Relaxed structures: Pna21 ZnSiN2(010) on P3121 AlPO4(10-10)

2 cells of ZnSiN2(010) on 1 of AlPO4(10-10), with [001] along [1-210]; the film is strained by +4.1% and −2.5% in the plane and −0.5% along its normal. The learned potential PET-MAD placed the film on the substrate, for up to three pairs of terminations. DFT then relaxed up to 6 Å on each side of the interface, with the rest of the substrate held and the rest of the film rigid, and the same atoms of each slab alone.

The interface (15 Al, 48 N, 60 O, 15 P, 24 Si and 24 Zn atoms), relaxed in r2SCAN+rVV10:
186
Lattice="4.8919 0 0 0 10.8831 0 0 0 56" pbc="T T F"
O 4.5 2.461 7.113
O 2.451 1.32 8.151
P 3.928 1.812 8.278
O 4.664 0.504 8.785
Al 1.43 0.247 8.953
O 3.707 8.447 9.488
O 3.943 2.711 9.582
O 1.906 10.123 10.214
P 2.846 8.904 10.573
Al 3.436 2.731 11.178
O 1.879 7.85 11.159
O 1.774 2.127 11.35
O 3.637 9.487 11.818
O 3.629 4.21 12.002
O 4.44 1.387 12.298
O 4.465 6.528 12.404
P 1.083 1.711 12.649
Al 1.153 7.257 12.581
P 3.583 5.421 12.951
Al 3.459 10.724 12.956
O 2.152 5.903 13.139
O 1.815 0.494 13.207
O 1.104 2.861 13.636
O 1.078 8.542 13.797
O 4.102 4.93 14.307
O 4.196 10.214 14.443
Al 0.189 3.628 14.924
P 0.192 9.069 14.924
O 4.196 7.925 15.406
O 4.102 2.325 15.542
O 1.083 9.581 16.049
O 1.154 4.297 16.199
O 2.153 1.303 16.667
O 1.988 6.586 16.681
P 3.573 1.814 16.877
Al 3.575 7.255 16.879
Al 1.129 0 17.206
P 1.127 5.442 17.209
O 4.434 0.669 17.405
O 4.599 5.953 17.418
O 3.6 2.959 17.886
O 3.529 8.558 18.036
O 1.656 4.93 18.543
O 1.75 10.214 18.679
Al 2.635 3.628 19.161
P 2.638 9.069 19.161
O 1.75 7.925 19.642
O 1.656 2.325 19.779
O 3.529 9.581 20.286
O 3.6 4.297 20.436
O 4.599 1.303 20.904
O 4.434 6.586 20.917
P 1.127 1.814 21.113
Al 1.129 7.255 21.116
Al 3.575 0 21.443
P 3.573 5.442 21.445
O 1.988 0.669 21.641
O 2.153 5.953 21.655
O 1.154 2.959 22.123
O 1.083 8.558 22.273
O 4.102 4.93 22.78
O 4.196 10.214 22.916
Al 0.189 3.628 23.397
P 0.192 9.069 23.397
O 4.196 7.925 23.879
O 4.102 2.325 24.015
O 1.325 4.23 24.569
O 1.058 9.549 24.554
O 1.916 6.633 24.901
O 2.252 1.26 25.339
Al 3.556 7.185 25.271
P 3.665 1.794 25.4
P 1.27 5.401 25.514
O 4.607 5.669 25.787
O 4.684 0.807 25.869
Al 1.214 10.667 25.98
O 3.761 3.002 26.394
O 2.7 10.099 26.742
O 1.984 5.068 26.819
O 3.613 7.805 26.85
Al 3.663 4.557 27.029
O 0.23 9.727 27.351
P 3.696 9.242 27.474
O 4.409 4.997 28.502
O 1.152 6.951 28.767
O 3.23 9.048 28.929
P 0.211 5.957 29.477
Al 2.424 7.728 29.744
O 3.953 6.777 30.151
O 1.136 5.201 30.414
N 1.609 8.198 31.349
N 1.397 2.674 31.521
Si 1.858 4.266 31.731
Zn 4.395 2.695 31.762
Zn 4.564 8.05 31.77
N 3.535 4.486 31.85
N 3.759 9.9 31.861
Si 2.139 9.656 31.977
Zn 1.945 1.676 33.09
N 1.159 5.166 33.06
N 1.266 10.575 33.065
Si 4.32 5.199 33.192
Zn 1.947 6.974 33.196
Si 4.429 10.679 33.238
N 3.944 1.461 33.4
N 3.939 6.947 33.371
N 3.923 4.2 34.61
N 3.981 9.654 34.618
Si 4.397 2.494 34.758
Zn 1.896 4.34 34.769
Si 4.41 7.941 34.762
N 1.229 2.41 34.913
N 1.25 7.867 34.898
Zn 1.967 9.801 34.86
N 3.68 1.789 36.172
N 3.686 7.231 36.161
Si 1.954 1.727 36.32
Zn 4.375 5.286 36.289
Si 1.959 7.153 36.324
Zn 4.383 10.76 36.315
N 1.503 0.017 36.493
N 1.5 5.456 36.486
N 1.504 2.734 37.693
N 1.504 8.175 37.693
Zn 4.38 2.584 37.885
Si 1.956 4.44 37.857
Zn 4.38 8.025 37.885
Si 1.956 9.881 37.857
N 3.68 4.516 38.023
N 3.68 9.957 38.023
N 1.234 5.149 39.264
N 1.234 10.591 39.264
Zn 1.937 1.639 39.402
Si 4.402 5.224 39.43
Zn 1.937 7.08 39.402
Si 4.402 10.665 39.43
N 3.952 1.489 39.592
N 3.952 6.931 39.592
N 3.95 4.21 40.8
N 3.95 9.651 40.8
Si 4.402 2.503 40.963
Zn 1.935 4.359 40.99
Si 4.402 7.945 40.963
Zn 1.935 9.801 40.99
N 1.235 2.427 41.126
N 1.235 7.869 41.126
N 3.68 1.794 42.37
N 3.68 7.235 42.37
Si 1.956 1.72 42.534
Zn 4.38 5.304 42.506
Si 1.956 7.161 42.534
Zn 4.38 10.745 42.506
N 1.504 0.013 42.698
N 1.504 5.455 42.698
N 1.504 2.734 43.904
N 1.504 8.175 43.904
Zn 4.378 2.581 44.088
Si 1.958 4.44 44.07
Zn 4.378 8.023 44.088
Si 1.958 9.882 44.07
N 3.686 4.51 44.223
N 3.686 9.951 44.223
N 1.243 5.139 45.483
N 1.243 10.58 45.483
Zn 1.932 1.626 45.559
Si 4.408 5.212 45.63
Zn 1.932 7.068 45.559
Si 4.408 10.653 45.63
N 3.954 1.484 45.783
N 3.954 6.926 45.783
N 3.946 4.198 47.003
N 3.946 9.639 47.003
Si 4.38 2.503 47.178
Si 4.38 7.944 47.178
N 1.218 2.443 47.341
Zn 1.946 4.312 47.276
N 1.218 7.884 47.341
Zn 1.946 9.754 47.276
Si 2.032 1.409 48.414
Si 2.032 6.851 48.414
N 3.648 1.763 48.545
N 3.648 7.204 48.545
Zn 4.47 5.392 48.619
Zn 4.47 10.834 48.619
N 1.461 5.389 48.898
N 1.461 10.831 48.898

The strained slab of Pna21 ZnSiN2(010) alone (48 N, 24 Si and 24 Zn atoms), relaxed in r2SCAN+rVV10:
96
Lattice="4.8919 0 0 0 10.8831 0 0 0 30.72" pbc="T T F"
N 1.461 2.65 6.66
N 1.461 8.092 6.66
Zn 4.463 2.654 6.933
Zn 4.463 8.095 6.933
N 3.643 4.473 7.004
N 3.642 9.915 7.005
Si 2.028 4.117 7.13
Si 2.028 9.559 7.13
N 1.208 5.15 8.208
N 1.208 10.591 8.208
Zn 1.934 1.582 8.284
Zn 1.934 7.024 8.285
Si 4.371 5.213 8.37
Si 4.372 10.655 8.37
N 3.933 1.466 8.55
N 3.933 6.908 8.55
N 3.944 4.195 9.768
N 3.944 9.636 9.768
Si 4.397 2.483 9.922
Si 4.397 7.924 9.921
Zn 1.922 4.34 9.993
Zn 1.922 9.781 9.993
N 1.231 2.408 10.075
N 1.231 7.85 10.075
N 3.674 1.778 11.331
N 3.675 7.22 11.33
Si 1.948 1.71 11.484
Zn 4.368 5.292 11.463
Si 1.948 7.152 11.484
Zn 4.368 10.733 11.463
N 1.492 0.005 11.655
N 1.492 5.446 11.655
N 1.497 2.722 12.858
N 1.497 8.164 12.858
Zn 4.372 2.572 13.05
Si 1.948 4.428 13.022
Zn 4.372 8.014 13.05
Si 1.948 9.87 13.022
N 3.672 4.504 13.188
N 3.672 9.946 13.188
N 1.227 5.138 14.429
N 1.227 10.579 14.429
Zn 1.929 1.627 14.566
Si 4.394 5.212 14.594
Zn 1.929 7.069 14.566
Si 4.394 10.654 14.594
N 3.944 1.477 14.757
N 3.944 6.919 14.757
N 3.943 4.198 15.965
N 3.943 9.64 15.965
Si 4.394 2.492 16.128
Si 4.394 7.933 16.128
Zn 1.928 4.348 16.155
Zn 1.928 9.79 16.155
N 1.227 2.416 16.291
N 1.227 7.857 16.291
N 3.673 1.782 17.534
N 3.673 7.224 17.534
Si 1.948 1.708 17.699
Zn 4.372 5.292 17.671
Si 1.948 7.149 17.699
Zn 4.372 10.733 17.671
N 1.496 0.002 17.863
N 1.496 5.443 17.863
N 1.497 2.722 19.068
N 1.497 8.164 19.068
Si 1.95 4.429 19.235
Si 1.95 9.87 19.235
Zn 4.371 2.569 19.252
Zn 4.371 8.011 19.252
N 3.679 4.498 19.388
N 3.679 9.939 19.388
N 1.236 5.127 20.648
N 1.236 10.569 20.648
Zn 1.924 1.614 20.724
Zn 1.924 7.056 20.724
Si 4.401 5.2 20.795
Si 4.401 10.642 20.795
N 3.947 1.473 20.948
N 3.947 6.914 20.948
N 3.939 4.186 22.168
N 3.939 9.628 22.168
Si 4.373 2.491 22.343
Si 4.373 7.933 22.343
Zn 1.939 4.301 22.441
Zn 1.939 9.742 22.441
N 1.21 2.431 22.506
N 1.21 7.873 22.506
Si 2.024 1.397 23.578
Si 2.024 6.839 23.578
N 3.641 1.751 23.71
N 3.641 7.193 23.71
Zn 4.462 5.381 23.784
Zn 4.462 10.822 23.784
N 1.454 5.378 24.062
N 1.454 10.819 24.062

The interface (15 Al, 48 N, 60 O, 15 P, 24 Si and 24 Zn atoms), relaxed in r2SCAN+rVV10:
186
Lattice="4.8919 0 0 0 10.8831 0 0 0 56" pbc="T T F"
O 4.5 2.461 7.13
O 2.451 1.32 8.168
P 3.928 1.812 8.295
O 4.664 0.504 8.802
Al 1.43 0.247 8.97
O 3.707 8.447 9.505
O 3.943 2.711 9.599
O 1.906 10.123 10.231
P 2.846 8.904 10.59
Al 3.436 2.731 11.194
O 1.879 7.85 11.176
O 1.774 2.127 11.366
O 3.637 9.487 11.835
O 3.629 4.21 12.018
O 4.44 1.387 12.315
O 4.465 6.528 12.42
Al 1.153 7.257 12.597
P 1.083 1.711 12.666
P 3.583 5.421 12.968
Al 3.459 10.724 12.973
O 1.815 0.494 13.223
O 2.152 5.903 13.156
O 1.104 2.861 13.652
O 1.078 8.542 13.813
O 4.102 4.93 14.323
O 4.196 10.214 14.46
Al 0.189 3.628 14.941
P 0.192 9.069 14.941
O 4.196 7.925 15.423
O 4.102 2.325 15.559
O 1.083 9.581 16.066
O 1.154 4.297 16.216
O 2.153 1.303 16.684
O 1.988 6.586 16.698
P 3.573 1.814 16.893
Al 3.575 7.255 16.896
Al 1.129 0 17.223
P 1.127 5.442 17.225
O 4.434 0.669 17.421
O 4.599 5.953 17.435
O 3.6 2.959 17.903
O 3.529 8.558 18.053
O 1.656 4.93 18.56
O 1.75 10.214 18.696
Al 2.635 3.628 19.178
P 2.638 9.069 19.178
O 1.75 7.925 19.659
O 1.656 2.325 19.795
O 3.529 9.581 20.303
O 3.6 4.297 20.453
O 4.599 1.303 20.92
O 4.434 6.586 20.934
P 1.127 1.814 21.13
Al 1.129 7.255 21.133
Al 3.575 0 21.459
P 3.573 5.442 21.462
O 1.988 0.669 21.658
O 2.153 5.953 21.671
O 1.154 2.959 22.139
O 1.083 8.558 22.289
O 4.102 4.93 22.797
O 4.196 10.214 22.933
Al 0.189 3.628 23.414
P 0.192 9.069 23.414
O 4.196 7.925 23.896
O 4.102 2.325 24.032
O 1.345 4.239 24.553
O 1.06 9.546 24.575
O 1.915 6.639 24.939
Al 3.561 7.184 25.285
O 2.268 1.259 25.383
P 3.683 1.79 25.423
P 1.266 5.393 25.515
O 4.599 5.653 25.772
O 4.699 0.794 25.873
Al 1.229 10.657 26.014
O 3.802 2.998 26.423
O 1.962 5.021 26.819
O 2.705 10.092 26.807
O 3.659 7.809 26.854
Al 3.656 4.561 27.03
O 0.243 9.742 27.387
P 3.72 9.232 27.51
O 4.335 5.172 28.478
O 1.299 6.959 28.654
O 3.284 8.98 28.97
P 0.429 5.918 29.389
Al 2.576 7.584 29.751
O 1.33 5.049 30.179
O 4.263 6.828 30.267
N 1.628 2.102 31.43
N 1.75 7.704 31.378
Zn 2.338 3.908 31.571
Si 0.078 7.723 31.716
N 4.394 9.313 31.84
Si 0.089 2.345 31.921
N 4.263 3.87 31.897
Zn 2.476 9.469 31.86
N 4.321 1.159 32.983
N 4.428 6.651 32.963
Zn 2.345 1.371 33.11
Si 4.826 4.931 33.145
Zn 2.402 6.764 33.129
Si 4.83 10.362 33.153
N 1.662 4.884 33.308
N 1.653 10.336 33.372
N 4.109 4.279 34.6
N 4.11 9.693 34.592
Zn 4.791 2.345 34.738
Si 2.379 4.183 34.726
Zn 4.811 7.762 34.71
Si 2.389 9.617 34.771
N 1.92 2.474 34.887
N 1.94 7.902 34.872
N 1.925 5.195 36.103
N 1.924 10.638 36.12
Si 2.373 1.464 36.257
Zn 4.806 5.052 36.306
Si 2.379 6.895 36.258
Zn 4.803 10.489 36.304
N 4.1 1.533 36.427
N 4.105 6.98 36.425
N 1.657 2.167 37.669
N 1.657 7.609 37.669
Si 4.825 2.241 37.834
Zn 2.359 4.098 37.806
Si 4.825 7.683 37.834
Zn 2.359 9.539 37.806
N 4.375 3.948 37.997
N 4.375 9.39 37.997
N 4.373 1.227 39.205
N 4.373 6.669 39.205
Zn 2.358 1.377 39.395
Si 4.825 4.963 39.368
Zn 2.358 6.819 39.395
Si 4.825 10.404 39.368
N 1.657 4.886 39.531
N 1.657 10.328 39.531
N 4.103 4.253 40.774
N 4.103 9.694 40.774
Zn 4.802 2.321 40.911
Si 2.379 4.179 40.939
Zn 4.802 7.763 40.911
Si 2.379 9.62 40.939
N 1.927 2.472 41.103
N 1.927 7.914 41.103
N 1.927 5.193 42.308
N 1.927 10.634 42.308
Si 2.378 1.457 42.472
Zn 4.803 5.043 42.5
Si 2.378 6.899 42.472
Zn 4.803 10.484 42.5
N 4.103 1.533 42.638
N 4.103 6.975 42.638
N 1.657 2.167 43.879
N 1.657 7.609 43.879
Si 4.822 2.24 44.048
Zn 2.359 4.091 43.999
Si 4.822 7.681 44.048
Zn 2.359 9.533 43.999
N 4.371 3.945 44.198
N 4.371 9.387 44.198
N 4.376 1.231 45.423
N 4.376 6.673 45.423
Zn 2.359 1.353 45.56
Si 4.829 4.963 45.561
Zn 2.359 6.795 45.56
Si 4.829 10.404 45.561
N 1.668 4.867 45.716
N 1.668 10.308 45.716
N 4.114 4.272 46.987
N 4.114 9.713 46.987
Zn 4.81 2.383 47.214
Si 2.39 4.187 47.154
Zn 4.81 7.825 47.214
Si 2.39 9.629 47.154
N 1.907 2.497 47.329
N 1.907 7.938 47.329
Si 2.579 1.32 48.381
Si 2.579 6.762 48.381
N 1.906 5.216 48.46
N 1.906 10.658 48.46
Zn 4.891 5.312 48.558
Zn 4.891 10.753 48.558
N 4.109 1.578 48.892
N 4.109 7.019 48.892

The strained slab of Pna21 ZnSiN2(010) alone (48 N, 24 Si and 24 Zn atoms), relaxed in r2SCAN+rVV10:
96
Lattice="4.8919 0 0 0 10.8831 0 0 0 30.72" pbc="T T F"
N 1.669 2.121 6.622
N 1.669 7.563 6.622
Zn 2.431 3.845 6.945
Zn 2.431 9.286 6.945
Si 0.132 2.37 7.117
N 4.346 3.914 7.054
Si 0.132 7.812 7.117
N 4.346 9.355 7.054
N 4.346 1.198 8.179
N 4.346 6.64 8.179
Zn 2.36 1.311 8.294
Zn 2.36 6.753 8.294
Si 4.828 4.949 8.353
Si 4.828 10.39 8.353
N 1.658 4.869 8.529
N 1.658 10.311 8.529
N 4.105 4.273 9.795
N 4.105 9.715 9.795
Zn 4.796 2.346 9.949
Zn 4.796 7.787 9.949
Si 2.377 4.177 9.95
Si 2.377 9.618 9.95
N 1.923 2.468 10.092
N 1.923 7.91 10.092
N 1.918 5.195 11.315
N 1.918 10.636 11.315
Si 2.368 1.459 11.462
Zn 4.798 5.049 11.511
Si 2.368 6.9 11.462
Zn 4.798 10.49 11.511
N 4.095 1.534 11.635
N 4.095 6.975 11.635
N 1.65 2.164 12.876
N 1.65 7.606 12.876
Si 4.818 2.239 13.042
Zn 2.353 4.095 13.014
Si 4.818 7.681 13.042
Zn 2.353 9.537 13.014
N 4.368 3.946 13.204
N 4.368 9.387 13.204
N 4.366 1.225 14.413
N 4.366 6.667 14.413
Zn 2.351 1.375 14.603
Si 4.818 4.96 14.576
Zn 2.351 6.816 14.603
Si 4.818 10.402 14.576
N 1.65 4.884 14.739
N 1.65 10.326 14.739
N 4.096 4.25 15.982
N 4.096 9.692 15.982
Zn 4.795 2.319 16.118
Si 2.372 4.176 16.146
Zn 4.795 7.76 16.118
Si 2.372 9.618 16.146
N 1.92 2.47 16.31
N 1.92 7.912 16.31
N 1.92 5.19 17.516
N 1.92 10.632 17.516
Si 2.372 1.455 17.679
Zn 4.796 5.04 17.707
Si 2.372 6.896 17.679
Zn 4.796 10.482 17.707
N 4.096 1.531 17.846
N 4.096 6.973 17.846
N 1.65 2.164 19.086
N 1.65 7.606 19.086
Zn 2.352 4.089 19.207
Zn 2.352 9.53 19.207
Si 4.815 2.237 19.255
Si 4.815 7.679 19.255
N 4.364 3.943 19.406
N 4.364 9.384 19.406
N 4.369 1.229 20.631
N 4.369 6.671 20.631
Zn 2.352 1.351 20.767
Si 4.822 4.96 20.769
Zn 2.352 6.792 20.767
Si 4.822 10.402 20.769
N 1.661 4.864 20.924
N 1.661 10.306 20.924
N 4.107 4.269 22.195
N 4.107 9.711 22.195
Zn 4.803 2.381 22.422
Si 2.384 4.185 22.362
Zn 4.803 7.823 22.422
Si 2.384 9.627 22.362
N 1.9 2.494 22.537
N 1.9 7.936 22.537
Si 2.572 1.317 23.588
Si 2.572 6.759 23.588
N 1.899 5.214 23.667
N 1.899 10.655 23.667
Zn 4.884 5.309 23.765
Zn 4.884 10.751 23.765
N 4.102 1.575 24.1
N 4.102 7.017 24.1
